Relaxed crystal structures

Li2NiSc2O5 (R3m), relaxed in r2SCAN:
{"group": "R3m", "cell": {"a": 3.086, "c": 36.333}, "sites": [["Ni", "3a", 0, 0, 0], ["Sc", "3a", 0, 0, 0.4049], ["Sc", "3a", 0, 0, 0.2065], ["Li", "3a", 0, 0, 0.8081], ["Li", "3a", 0, 0, 0.6095], ["O", "3a", 0, 0, 0.7063], ["O", "3a", 0, 0, 0.1009], ["O", "3a", 0, 0, 0.5072], ["O", "3a", 0, 0, 0.9025], ["O", "3a", 0, 0, 0.308]]}

Li2NiSc2S5 (R-3m), relaxed in r2SCAN:
{"group": "R-3m", "cell": {"a": 3.619, "c": 45.539}, "sites": [["Ni", "3a", 0, 0, 0], ["Li", "6c", 0, 0, 0.3901], ["Sc", "6c", 0, 0, 0.7975], ["S", "6c", 0, 0, 0.6942], ["S", "6c", 0, 0, 0.1005], ["S", "3b", 0, 0, 0.5]]}

Na2NiSc2O5 (R3m), relaxed in r2SCAN:
{"group": "R3m", "cell": {"a": 3.136, "c": 39.324}, "sites": [["Na", "3a", 0, 0, 0], ["Na", "3a", 0, 0, 0.1956], ["Ni", "3a", 0, 0, 0.3935], ["Sc", "3a", 0, 0, 0.5969], ["Sc", "3a", 0, 0, 0.7925], ["O", "3a", 0, 0, 0.0975], ["O", "3a", 0, 0, 0.291], ["O", "3a", 0, 0, 0.4866], ["O", "3a", 0, 0, 0.7049], ["O", "3a", 0, 0, 0.9012]]}

Na2MnSc2O5 (P3m1), relaxed in r2SCAN:
{"group": "P3m1", "cell": {"a": 3.167, "c": 13.626}, "sites": [["Na", "1a", 0, 0, 0], ["Na", "1b", "1/3", "2/3", 0.3954], ["Mn", "1a", 0, 0, 0.5768], ["Sc", "1b", "1/3", "2/3", 0.8018], ["Sc", "1c", "2/3", "1/3", 0.1975], ["O", "1a", 0, 0, 0.278], ["O", "1a", 0, 0, 0.7244], ["O", "1b", "1/3", "2/3", 0.1164], ["O", "1c", "2/3", "1/3", 0.511], ["O", "1c", "2/3", "1/3", 0.8826]]}

Na4Mn2Sc3RhO10 (P3m1), relaxed in r2SCAN:
{"group": "P3m1", "cell": {"a": 3.161, "c": 26.891}, "sites": [["Na", "1a", 0, 0, 0], ["O", "1b", "1/3", "2/3", 0.0595], ["Sc", "1c", "2/3", "1/3", 0.1004], ["O", "1a", 0, 0, 0.1415], ["Na", "1b", "1/3", "2/3", 0.2005], ["O", "1c", "2/3", "1/3", 0.2572], ["Rh", "1a", 0, 0, 0.2944], ["O", "1b", "1/3", "2/3", 0.3317], ["Na", "1c", "2/3", "1/3", 0.3879], ["O", "1a", 0, 0, 0.4474], ["Sc", "1b", "1/3", "2/3", 0.4882], ["O", "1c", "2/3", "1/3", 0.5293], ["Na", "1a", 0, 0, 0.5883], ["O", "1b", "1/3", "2/3", 0.6479], ["Sc", "1c", "2/3", "1/3", 0.6889], ["O", "1a", 0, 0, 0.7282], ["Mn", "1a", 0, 0, 0.8031], ["O", "1b", "1/3", "2/3", 0.8333], ["Mn", "1b", "1/3", "2/3", 0.9079], ["O", "1c", "2/3", "1/3", 0.9414]]}

Na3ZnMn2FeSc3O10 (Cm), relaxed in r2SCAN:
{"group": "Cm", "cell": {"a": 5.492, "b": 3.198, "c": 27.12, "beta": 85.46}, "sites": [["Na", "2a", 0, 0, 0], ["O", "2a", 0.3095, 0, 0.0596], ["Sc", "2a", 0.6273, 0, 0.0997], ["O", "2a", 0.9447, 0, 0.1406], ["Na", "2a", 0.255, 0, 0.1988], ["O", "2a", 0.5645, 0, 0.2584], ["Sc", "2a", 0.8823, 0, 0.2985], ["O", "2a", 0.1998, 0, 0.3394], ["Na", "2a", 0.5101, 0, 0.3976], ["O", "2a", 0.8196, 0, 0.4572], ["Sc", "2a", 0.1371, 0, 0.4975], ["O", "2a", 0.4559, 0, 0.5365], ["Mn", "2a", 0.4227, 0, 0.6108], ["O", "2a", 0.7449, 0, 0.6399], ["Fe", "2a", 0.8172, 0, 0.7107], ["O", "2a", 0.1258, 0, 0.7357], ["Mn", "2a", 0.0769, 0, 0.8107], ["O", "2a", 0.3945, 0, 0.8411], ["Zn", "2a", 0.3667, 0, 0.9134], ["O", "2a", 0.6898, 0, 0.9421]]}

Na4Mn2Sc3RhS10 (P3m1), relaxed in r2SCAN:
{"group": "P3m1", "cell": {"a": 3.745, "c": 32.495}, "sites": [["Na", "1a", 0, 0, 0], ["S", "1b", "1/3", "2/3", 0.057], ["Sc", "1c", "2/3", "1/3", 0.1012], ["S", "1a", 0, 0, 0.1452], ["Na", "1b", "1/3", "2/3", 0.2023], ["S", "1c", "2/3", "1/3", 0.2602], ["Rh", "1a", 0, 0, 0.2951], ["S", "1b", "1/3", "2/3", 0.3299], ["Na", "1c", "2/3", "1/3", 0.3879], ["S", "1a", 0, 0, 0.4449], ["Sc", "1b", "1/3", "2/3", 0.489], ["S", "1c", "2/3", "1/3", 0.5331], ["Na", "1a", 0, 0, 0.5903], ["S", "1b", "1/3", "2/3", 0.6475], ["Sc", "1c", "2/3", "1/3", 0.6916], ["S", "1a", 0, 0, 0.7348], ["Mn", "1a", 0, 0, 0.8082], ["S", "1b", "1/3", "2/3", 0.8373], ["Mn", "1b", "1/3", "2/3", 0.9108], ["S", "1c", "2/3", "1/3", 0.9419]]}

NaTl3Lu2Mn2Sc2S10 (P3m1), relaxed in r2SCAN:
{"group": "P3m1", "cell": {"a": 3.859, "c": 35.59}, "sites": [["Na", "1a", 0, 0, 0.0007], ["S", "1b", "1/3", "2/3", 0.0518], ["Lu", "1c", "2/3", "1/3", 0.0938], ["S", "1a", 0, 0, 0.1355], ["Tl", "1b", "1/3", "2/3", 0.2006], ["S", "1c", "2/3", "1/3", 0.2653], ["Sc", "1a", 0, 0, 0.3043], ["S", "1b", "1/3", "2/3", 0.3431], ["Tl", "1c", "2/3", "1/3", 0.4082], ["S", "1a", 0, 0, 0.473], ["Lu", "1b", "1/3", "2/3", 0.5148], ["S", "1c", "2/3", "1/3", 0.5565], ["Tl", "1a", 0, 0, 0.6216], ["S", "1b", "1/3", "2/3", 0.6863], ["Sc", "1c", "2/3", "1/3", 0.7253], ["S", "1a", 0, 0, 0.7634], ["Mn", "1a", 0, 0, 0.8307], ["S", "1b", "1/3", "2/3", 0.8545], ["Mn", "1b", "1/3", "2/3", 0.9218], ["S", "1c", "2/3", "1/3", 0.948]]}

Na4Mn2Sc3RhO10 (P3m1), relaxed in HSE06:
{"group": "P3m1", "cell": {"a": 3.164, "c": 27.02}, "sites": [["Na", "1a", 0, 0, 0], ["O", "1b", "1/3", "2/3", 0.06], ["Sc", "1c", "2/3", "1/3", 0.1003], ["O", "1a", 0, 0, 0.1411], ["Na", "1b", "1/3", "2/3", 0.2002], ["O", "1c", "2/3", "1/3", 0.2579], ["Rh", "1a", 0, 0, 0.2942], ["O", "1b", "1/3", "2/3", 0.3306], ["Na", "1c", "2/3", "1/3", 0.3874], ["O", "1a", 0, 0, 0.4474], ["Sc", "1b", "1/3", "2/3", 0.4877], ["O", "1c", "2/3", "1/3", 0.5285], ["Na", "1a", 0, 0, 0.5876], ["O", "1b", "1/3", "2/3", 0.6476], ["Sc", "1c", "2/3", "1/3", 0.6881], ["O", "1a", 0, 0, 0.7271], ["Mn", "1a", 0, 0, 0.8024], ["O", "1b", "1/3", "2/3", 0.8329], ["Mn", "1b", "1/3", "2/3", 0.908], ["O", "1c", "2/3", "1/3", 0.9411]]}

Na4Mn2Sc3RhO10 (P-3m1), relaxed in r2SCAN:
{"group": "P-3m1", "cell": {"a": 3.102, "c": 27.369}, "sites": [["Na", "2c", 0, 0, 0.298], ["Na", "2d", "1/3", "2/3", 0.0993], ["Mn", "2d", "1/3", "2/3", 0.3936], ["Sc", "1a", 0, 0, 0], ["Sc", "2d", "1/3", "2/3", 0.8013], ["Rh", "1b", 0, 0, 0.5], ["O", "2c", 0, 0, 0.1577], ["O", "2c", 0, 0, 0.4286], ["O", "2d", "1/3", "2/3", 0.2397], ["O", "2d", "1/3", "2/3", 0.644], ["O", "2d", "1/3", "2/3", 0.959]]}

Na4Mn2Sc3RhO10 (Cm), relaxed in r2SCAN:
{"group": "Cm", "cell": {"a": 5.453, "b": 3.037, "c": 27.493, "beta": 88.8}, "sites": [["Rh", "2a", -0.0031, 0, -0.0004], ["O", "2a", 0.9965, 0, 0.0708], ["Mn", "2a", 0.3394, 0, 0.1057], ["O", "2a", 0.6938, 0, 0.1438], ["Na", "2a", 0.0176, 0, 0.2013], ["O", "2a", 0.3454, 0, 0.2592], ["Sc", "2a", 0.6731, 0, 0.3003], ["O", "2a", 1.0007, 0, 0.3411], ["Na", "2a", 0.3286, 0, 0.3995], ["O", "2a", 0.6502, 0, 0.4563], ["Mn", "2a", 0.0191, 0, 0.4949], ["O", "2a", 0.3876, 0, 0.5334], ["Na", "2a", 0.7092, 0, 0.5906], ["O", "2a", 0.0369, 0, 0.6486], ["Sc", "2a", 0.3646, 0, 0.6896], ["O", "2a", 0.6922, 0, 0.7304], ["Na", "2a", 0.0201, 0, 0.7888], ["O", "2a", 0.3474, 0, 0.8467], ["Sc", "2a", 0.6763, 0, 0.888], ["O", "2a", 0.0014, 0, 0.9264]]}
